Relaxed structures from a DFT study of SF6 adsorbed on hydroxylated α-Al2O3(0001), with 15.3 bridging OH per nm²

They can include metastable forms and reference structures, such as a clean host or a free molecule. Learned potentials proposed many of the starting structures, and made any amorphous part.

A slab (Al49F6H21O84S), relaxed in r2SCAN+rVV10 with the first 35 atoms held:
161
Lattice="12.5758 0 0 -6.2879 10.891 0 0 0 28" pbc="T T F"
Al 0.001 0 5
Al 8.085 1.556 5
Al 3.594 3.112 5
Al -0.897 4.668 5
Al 7.187 6.224 5
Al 2.696 7.78 5
Al -1.796 9.335 5
O 11.002 0.59 5.137
O 1.299 1.069 5.137
O 3.871 1.453 5.137
O 6.511 2.146 5.137
O 9.383 2.625 5.137
O -0.621 3.009 5.137
O 2.019 3.702 5.137
O 4.892 4.181 5.137
O 7.464 4.565 5.137
O -2.472 5.258 5.137
O 0.401 5.737 5.137
O 2.972 6.121 5.137
O 5.612 6.814 5.137
O -4.091 7.293 5.137
O -1.519 7.677 5.137
O 1.121 8.369 5.137
O 3.994 8.848 5.137
O 6.565 9.233 5.137
O -3.37 9.925 5.137
O -0.498 10.404 5.137
O 2.074 10.789 5.137
Al 5.391 1.038 6.002
Al 0.899 2.594 6.002
Al 8.984 4.149 6.002
Al 4.492 5.705 6.002
Al 0.001 7.261 6.002
Al -4.49 8.817 6.002
Al 3.594 10.373 6.002
Al 2.696 0.519 6.281
Al 10.78 2.075 6.281
Al 6.289 3.631 6.281
Al 1.797 5.187 6.281
Al -2.694 6.743 6.281
Al 5.39 8.299 6.281
Al 0.899 9.854 6.281
O 4.275 0.066 7.281
O 6.789 0.559 7.278
O 9.598 0.933 7.279
O -0.216 1.621 7.281
O 2.297 2.115 7.277
O 5.106 2.489 7.279
O 7.868 3.177 7.281
O 10.382 3.671 7.278
O 0.614 4.045 7.279
O 3.377 4.733 7.28
O 5.891 5.227 7.278
O 8.7 5.601 7.279
O -1.115 6.289 7.281
O 1.399 6.783 7.278
O 4.208 7.157 7.279
O 6.97 7.845 7.281
O -3.092 8.338 7.278
O -0.284 8.712 7.279
O 2.479 9.401 7.28
O 4.992 9.894 7.279
O -4.775 10.268 7.279
Al 3.594 3.11 8.15
Al 8.086 1.555 8.151
Al -0.897 4.666 8.151
Al 7.188 6.222 8.151
Al 2.696 7.778 8.151
Al -1.795 9.334 8.151
Al -6.287 10.889 8.151
Al 5.387 1.038 8.611
Al 0.895 2.594 8.611
Al 8.98 4.15 8.612
Al 4.489 5.706 8.611
Al -0.003 7.262 8.611
Al -4.494 8.818 8.612
Al 3.591 10.374 8.612
O 8.36 0.121 9.464
O 11.186 0.478 9.469
O 1.112 0.965 9.466
O 3.868 1.676 9.463
O 6.695 2.034 9.468
O 9.197 2.521 9.467
O -0.623 3.233 9.464
O 2.202 3.589 9.466
O 4.706 4.075 9.464
O 7.462 4.789 9.464
O -2.288 5.146 9.468
O 0.214 5.632 9.466
O 2.97 6.345 9.462
O 5.795 6.701 9.469
O 8.298 7.188 9.467
O -1.521 7.9 9.464
O 1.304 8.258 9.468
O 3.807 8.744 9.467
O 6.563 9.456 9.464
O -3.187 9.813 9.469
O -0.685 10.3 9.467
Al 2.696 0.518 10.387
Al 10.781 2.074 10.387
Al 6.289 3.629 10.386
Al 1.798 5.185 10.384
Al -2.693 6.741 10.387
Al 5.391 8.297 10.387
Al 0.899 9.853 10.387
Al 12.554 0.02 10.723
Al 8.062 1.576 10.723
Al 3.571 3.132 10.72
Al -0.92 4.688 10.723
Al 7.164 6.244 10.723
Al 2.672 7.8 10.722
Al -1.819 9.356 10.723
O 6.938 0.444 11.611
H 4.822 0.601 11.649
O 9.604 1.099 11.568
O -0.423 1.542 11.629
O 2.448 2.001 11.612
O 5.113 2.655 11.566
O 7.661 3.098 11.629
O -2.044 3.555 11.611
O 0.622 4.211 11.569
O 3.172 4.657 11.616
O 6.039 5.111 11.61
H 3.924 5.273 11.634
O 8.705 5.766 11.568
O -1.321 6.209 11.629
O 1.547 6.667 11.608
H -0.567 6.824 11.649
O 4.213 7.322 11.569
O 6.763 7.764 11.63
O -2.943 8.222 11.611
O -0.278 8.879 11.568
O 2.272 9.321 11.629
O 5.142 9.778 11.611
H 3.025 9.936 11.65
O -4.769 10.435 11.569
O -2.22 10.877 11.629
H 0.33 2.157 11.651
H 8.414 3.712 11.65
H 7.516 8.379 11.651
H 7.335 0.158 12.437
H 2.849 1.711 12.435
H -1.647 3.269 12.437
H 6.435 4.824 12.436
H 1.937 6.384 12.438
H -2.546 7.936 12.437
H 5.539 9.492 12.437
H 9.771 1.358 12.473
H 5.284 2.907 12.472
H 0.788 4.474 12.473
H 8.873 6.025 12.474
H 4.378 7.586 12.474
H -0.11 9.137 12.474
H -4.601 10.696 12.474
F 4.316 5.515 14.24
F 3.618 3.402 14.361
F 2.144 5.074 14.49
S 3.463 4.682 15.262
F 4.774 4.291 16.041
F 3.304 5.958 16.17
F 2.606 3.85 16.288

A slab (Al49F6H21O84S), relaxed in r2SCAN+rVV10 with the first 35 atoms held:
161
Lattice="12.5758 0 0 -6.2879 10.891 0 0 0 28" pbc="T T F"
Al 0.001 0 5
Al 8.085 1.556 5
Al 3.594 3.112 5
Al -0.897 4.668 5
Al 7.187 6.224 5
Al 2.696 7.78 5
Al -1.796 9.335 5
O 11.002 0.59 5.137
O 1.299 1.069 5.137
O 3.871 1.453 5.137
O 6.511 2.146 5.137
O 9.383 2.625 5.137
O -0.621 3.009 5.137
O 2.019 3.702 5.137
O 4.892 4.181 5.137
O 7.464 4.565 5.137
O -2.472 5.258 5.137
O 0.401 5.737 5.137
O 2.972 6.121 5.137
O 5.612 6.814 5.137
O -4.091 7.293 5.137
O -1.519 7.677 5.137
O 1.121 8.369 5.137
O 3.994 8.848 5.137
O 6.565 9.233 5.137
O -3.37 9.925 5.137
O -0.498 10.404 5.137
O 2.074 10.789 5.137
Al 5.391 1.038 6.002
Al 0.899 2.594 6.002
Al 8.984 4.149 6.002
Al 4.492 5.705 6.002
Al 0.001 7.261 6.002
Al -4.49 8.817 6.002
Al 3.594 10.373 6.002
Al 2.696 0.519 6.281
Al 10.78 2.075 6.281
Al 6.289 3.631 6.281
Al 1.797 5.187 6.281
Al -2.694 6.743 6.281
Al 5.39 8.299 6.281
Al 0.899 9.854 6.281
O 4.275 0.066 7.281
O 6.789 0.559 7.278
O 9.598 0.933 7.279
O -0.216 1.621 7.28
O 2.298 2.115 7.278
O 5.107 2.489 7.279
O 7.868 3.177 7.281
O 10.382 3.671 7.278
O 0.615 4.045 7.278
O 3.377 4.733 7.281
O 5.891 5.227 7.278
O 8.699 5.601 7.279
O -1.114 6.289 7.281
O 1.399 6.783 7.278
O 4.208 7.156 7.279
O 6.97 7.845 7.28
O -3.092 8.339 7.278
O -0.283 8.712 7.279
O 2.479 9.4 7.281
O 4.992 9.894 7.278
O -4.775 10.268 7.279
Al 8.086 1.554 8.151
Al 3.595 3.11 8.151
Al -0.897 4.666 8.15
Al 7.188 6.223 8.15
Al 2.696 7.778 8.151
Al -1.795 9.334 8.151
Al -6.287 10.89 8.151
Al 5.388 1.038 8.612
Al 0.897 2.594 8.611
Al 8.98 4.15 8.611
Al 4.489 5.706 8.612
Al -0.002 7.262 8.612
Al -4.494 8.818 8.611
Al 3.591 10.373 8.611
O 8.36 0.121 9.464
O 11.186 0.478 9.468
O 1.112 0.964 9.466
O 3.869 1.677 9.464
O 6.694 2.034 9.469
O 9.196 2.52 9.465
O -0.622 3.232 9.461
O 2.203 3.59 9.468
O 4.705 4.076 9.467
O 7.462 4.788 9.464
O -2.289 5.145 9.468
O 0.214 5.631 9.465
O 2.97 6.344 9.464
O 5.796 6.701 9.468
O 8.298 7.189 9.465
O -1.521 7.9 9.463
O 1.304 8.257 9.469
O 3.807 8.744 9.466
O 6.563 9.456 9.463
O -3.187 9.813 9.469
O -0.684 10.3 9.467
Al 2.696 0.518 10.387
Al 10.781 2.073 10.384
Al 6.289 3.629 10.388
Al 1.798 5.185 10.387
Al -2.694 6.741 10.386
Al 5.391 8.297 10.387
Al 0.9 9.853 10.387
Al 12.554 0.02 10.723
Al 8.063 1.577 10.723
Al 3.571 3.132 10.723
Al -0.92 4.688 10.72
Al 7.164 6.244 10.72
Al 2.673 7.8 10.723
Al -1.819 9.355 10.723
O 6.938 0.444 11.611
O 9.604 1.099 11.568
O -0.422 1.542 11.629
O 2.446 1.999 11.61
H 0.331 2.156 11.649
O 5.113 2.655 11.569
O 7.663 3.098 11.63
O -2.043 3.552 11.605
O 0.621 4.211 11.568
O 3.17 4.653 11.629
O 6.041 5.111 11.611
H 3.923 5.268 11.65
O 8.704 5.77 11.57
O -1.32 6.209 11.624
O 1.548 6.666 11.611
H -0.566 6.823 11.646
O 4.214 7.322 11.568
O 6.764 7.765 11.628
O -2.941 8.221 11.613
H 7.516 8.381 11.649
O -0.277 8.879 11.568
O 2.272 9.321 11.629
O 5.141 9.778 11.61
O -4.768 10.434 11.568
O -2.219 10.877 11.629
H 4.822 0.601 11.65
H 8.416 3.714 11.653
H 3.025 9.936 11.65
H 7.336 0.158 12.437
H 2.842 1.714 12.437
H -1.638 3.259 12.425
H 6.442 4.825 12.435
H 1.945 6.38 12.437
H -2.538 7.933 12.436
H 5.537 9.493 12.437
H 9.771 1.363 12.473
H 5.28 2.916 12.474
H 0.788 4.47 12.473
H 8.852 6.065 12.468
H 4.383 7.58 12.473
H -0.11 9.138 12.474
H -4.6 10.69 12.473
F 9.272 4.234 14.315
F -1.124 4.683 14.391
F -2.612 6.34 14.527
S -2.359 4.996 15.313
F -2.109 3.657 16.103
F 8.983 5.311 16.24
F -1.415 5.763 16.311

A slab (Al49F6H21O84S), relaxed in r2SCAN+rVV10 with the first 35 atoms held:
161
Lattice="12.5758 0 0 -6.2879 10.891 0 0 0 28" pbc="T T F"
Al 0.001 0 5
Al 8.085 1.556 5
Al 3.594 3.112 5
Al -0.897 4.668 5
Al 7.187 6.224 5
Al 2.696 7.78 5
Al -1.796 9.335 5
O 11.002 0.59 5.137
O 1.299 1.069 5.137
O 3.871 1.453 5.137
O 6.511 2.146 5.137
O 9.383 2.625 5.137
O -0.621 3.009 5.137
O 2.019 3.702 5.137
O 4.892 4.181 5.137
O 7.464 4.565 5.137
O -2.472 5.258 5.137
O 0.401 5.737 5.137
O 2.972 6.121 5.137
O 5.612 6.814 5.137
O -4.091 7.293 5.137
O -1.519 7.677 5.137
O 1.121 8.369 5.137
O 3.994 8.848 5.137
O 6.565 9.233 5.137
O -3.37 9.925 5.137
O -0.498 10.404 5.137
O 2.074 10.789 5.137
Al 5.391 1.038 6.002
Al 0.899 2.594 6.002
Al 8.984 4.149 6.002
Al 4.492 5.705 6.002
Al 0.001 7.261 6.002
Al -4.49 8.817 6.002
Al 3.594 10.373 6.002
Al 2.696 0.519 6.281
Al 10.78 2.075 6.281
Al 6.289 3.631 6.281
Al 1.797 5.187 6.281
Al -2.694 6.742 6.281
Al 5.39 8.299 6.281
Al 0.899 9.854 6.281
O 4.275 0.066 7.28
O 6.789 0.559 7.278
O 9.598 0.933 7.279
O -0.216 1.621 7.281
O 2.297 2.115 7.278
O 5.107 2.489 7.279
O 7.868 3.177 7.281
O 10.382 3.671 7.278
O 0.615 4.045 7.279
O 3.377 4.733 7.281
O 5.89 5.227 7.278
O 8.699 5.601 7.279
O -1.115 6.289 7.281
O 1.399 6.782 7.279
O 4.208 7.156 7.279
O 6.97 7.845 7.281
O -3.092 8.338 7.277
O -0.283 8.712 7.279
O 2.479 9.401 7.281
O 4.992 9.894 7.278
O -4.775 10.268 7.279
Al -1.796 9.334 8.15
Al 8.086 1.554 8.151
Al 3.594 3.11 8.151
Al -0.897 4.666 8.151
Al 7.187 6.222 8.151
Al 2.696 7.778 8.151
Al -6.287 10.89 8.151
Al 5.387 1.038 8.611
Al 0.896 2.595 8.611
Al 8.98 4.15 8.612
Al 4.489 5.706 8.612
Al -0.002 7.262 8.611
Al -4.494 8.817 8.611
Al 3.591 10.373 8.612
O 8.36 0.121 9.464
O 11.186 0.478 9.468
O 1.112 0.964 9.466
O 3.868 1.678 9.462
O 6.694 2.034 9.469
O 9.196 2.52 9.467
O -0.623 3.233 9.464
O 2.202 3.59 9.468
O 4.705 4.077 9.467
O 7.461 4.788 9.464
O -2.289 5.146 9.468
O 0.213 5.632 9.467
O 2.97 6.344 9.464
O 5.796 6.701 9.469
O 8.298 7.188 9.466
O -1.521 7.9 9.463
O 1.305 8.257 9.468
O 3.807 8.744 9.467
O 6.563 9.456 9.464
O -3.188 9.812 9.466
O -0.684 10.299 9.464
Al 2.696 0.517 10.384
Al 10.781 2.073 10.387
Al 6.289 3.629 10.387
Al 1.797 5.185 10.387
Al -2.694 6.741 10.387
Al 5.391 8.297 10.387
Al 0.899 9.853 10.386
Al 12.554 0.02 10.723
Al 8.062 1.576 10.723
Al 3.57 3.132 10.722
Al -0.921 4.688 10.723
Al 7.164 6.244 10.723
Al 2.673 7.8 10.723
Al -1.818 9.355 10.719
O 6.938 0.443 11.61
H 4.821 0.606 11.634
O 9.604 1.099 11.568
O -0.423 1.542 11.629
O 2.445 2 11.608
H 0.331 2.156 11.649
O 5.111 2.655 11.569
O 7.661 3.097 11.63
O -2.045 3.555 11.611
O 0.621 4.212 11.568
O 3.17 4.653 11.629
O 6.04 5.11 11.611
H 3.923 5.268 11.65
O 8.705 5.768 11.568
O -1.322 6.21 11.629
O 1.548 6.667 11.61
H -0.568 6.824 11.649
O 4.214 7.323 11.568
O 6.763 7.765 11.629
O -2.942 8.224 11.612
O -0.277 8.879 11.566
O 2.271 9.321 11.629
O 5.142 9.778 11.611
H 3.024 9.936 11.65
O -4.768 10.434 11.568
O -2.218 10.88 11.615
H 8.414 3.711 11.651
H 7.516 8.38 11.651
H 7.334 0.156 12.436
H 2.834 1.717 12.438
H -1.648 3.269 12.436
H 6.438 4.824 12.437
H 1.944 6.381 12.437
H -2.542 7.934 12.435
H 5.539 9.493 12.437
H 9.772 1.357 12.474
H 5.276 2.917 12.474
H 0.789 4.469 12.474
H 8.873 6.027 12.474
H 4.382 7.581 12.473
H -0.108 9.132 12.473
H -4.601 10.696 12.473
F 5.189 0.82 14.251
F -1.804 9.6 14.361
F 3.013 0.386 14.48
S -1.964 10.878 15.263
F -0.662 10.482 16.054
F 4.16 1.263 16.172
F -2.834 10.047 16.279

A slab (Al49F6H21O84S), relaxed in r2SCAN+rVV10 with the first 35 atoms held:
161
Lattice="12.5758 0 0 -6.2879 10.891 0 0 0 28" pbc="T T F"
Al 0.001 0 5
Al 8.085 1.556 5
Al 3.594 3.112 5
Al -0.897 4.668 5
Al 7.187 6.224 5
Al 2.696 7.78 5
Al -1.796 9.335 5
O 11.002 0.59 5.137
O 1.299 1.069 5.137
O 3.871 1.453 5.137
O 6.511 2.146 5.137
O 9.383 2.625 5.137
O -0.621 3.009 5.137
O 2.019 3.702 5.137
O 4.892 4.181 5.137
O 7.464 4.565 5.137
O -2.472 5.258 5.137
O 0.401 5.737 5.137
O 2.972 6.121 5.137
O 5.612 6.814 5.137
O -4.091 7.293 5.137
O -1.519 7.677 5.137
O 1.121 8.369 5.137
O 3.994 8.848 5.137
O 6.565 9.233 5.137
O -3.37 9.925 5.137
O -0.498 10.404 5.137
O 2.074 10.789 5.137
Al 5.391 1.038 6.002
Al 0.899 2.594 6.002
Al 8.984 4.149 6.002
Al 4.492 5.705 6.002
Al 0.001 7.261 6.002
Al -4.49 8.817 6.002
Al 3.594 10.373 6.002
Al 2.696 0.519 6.281
Al 10.78 2.075 6.281
Al 6.289 3.631 6.281
Al 1.797 5.187 6.281
Al -2.694 6.743 6.281
Al 5.39 8.299 6.281
Al 0.899 9.854 6.281
O 4.275 0.066 7.281
O 6.789 0.559 7.278
O 9.598 0.933 7.279
O -0.216 1.621 7.281
O 2.297 2.115 7.278
O 5.107 2.489 7.279
O 7.868 3.177 7.281
O 10.382 3.67 7.277
O 0.615 4.044 7.279
O 3.377 4.733 7.281
O 5.891 5.227 7.278
O 8.699 5.601 7.279
O -1.115 6.289 7.28
O 1.399 6.783 7.278
O 4.208 7.156 7.279
O 6.97 7.845 7.281
O -3.092 8.339 7.278
O -0.283 8.712 7.279
O 2.479 9.4 7.281
O 4.992 9.894 7.278
O -4.775 10.268 7.279
Al -0.897 4.666 8.15
Al 8.086 1.554 8.151
Al 3.595 3.11 8.151
Al 7.188 6.222 8.151
Al 2.696 7.778 8.151
Al -1.795 9.334 8.151
Al -6.287 10.89 8.151
Al 5.387 1.038 8.612
Al 0.896 2.594 8.611
Al 8.98 4.15 8.611
Al 4.489 5.706 8.612
Al -0.002 7.262 8.611
Al -4.494 8.818 8.611
Al 3.591 10.373 8.612
O 8.36 0.121 9.464
O 11.185 0.478 9.468
O 1.112 0.965 9.466
O 3.869 1.677 9.464
O 6.694 2.034 9.468
O 9.196 2.52 9.466
O -0.623 3.232 9.463
O 2.203 3.59 9.468
O 4.705 4.076 9.467
O 7.462 4.788 9.464
O -2.289 5.144 9.466
O 0.215 5.631 9.464
O 2.97 6.344 9.464
O 5.796 6.701 9.468
O 8.298 7.188 9.466
O -1.521 7.901 9.462
O 1.304 8.257 9.469
O 3.807 8.744 9.467
O 6.563 9.456 9.464
O -3.187 9.814 9.468
O -0.684 10.3 9.467
Al 2.696 0.518 10.387
Al 10.78 2.074 10.387
Al 6.289 3.629 10.387
Al 1.798 5.185 10.386
Al -2.694 6.741 10.384
Al 5.391 8.297 10.387
Al 0.899 9.853 10.387
Al 12.553 0.02 10.723
Al 8.062 1.576 10.723
Al 3.571 3.132 10.722
Al -0.92 4.688 10.72
Al 7.165 6.244 10.723
Al 2.673 7.8 10.723
Al -1.819 9.355 10.722
O 6.938 0.443 11.611
H 4.821 0.6 11.65
O 9.604 1.1 11.569
O -0.423 1.542 11.629
O 2.446 1.999 11.61
H 0.331 2.156 11.648
O 5.112 2.655 11.568
O 7.662 3.098 11.629
O -2.043 3.556 11.612
O 0.621 4.211 11.566
O 3.17 4.653 11.629
O 6.04 5.111 11.611
H 3.923 5.268 11.65
O 8.706 5.767 11.569
O -1.319 6.212 11.616
O 1.548 6.666 11.61
H -0.568 6.829 11.634
O 4.214 7.322 11.568
O 6.764 7.765 11.629
O -2.945 8.223 11.608
H 7.517 8.379 11.649
O -0.278 8.878 11.569
O 2.271 9.32 11.63
O 5.141 9.778 11.611
O -4.769 10.435 11.568
O -2.22 10.877 11.629
H 8.415 3.713 11.651
H 3.025 9.935 11.651
H 7.336 0.157 12.436
H 2.843 1.713 12.436
H -1.643 3.266 12.435
H 6.437 4.825 12.437
H 1.944 6.38 12.436
H -2.555 7.94 12.438
H 5.538 9.492 12.436
H 9.771 1.361 12.474
H 5.281 2.913 12.473
H 0.794 4.462 12.472
H 8.873 6.03 12.473
H 4.382 7.581 12.473
H -0.114 9.142 12.473
H -4.601 10.693 12.473
F -0.177 7.06 14.244
F -0.885 4.951 14.361
F -2.353 6.629 14.485
S -1.038 6.231 15.262
F 0.269 5.835 16.047
F -1.195 7.509 16.169
F -1.903 5.403 16.285
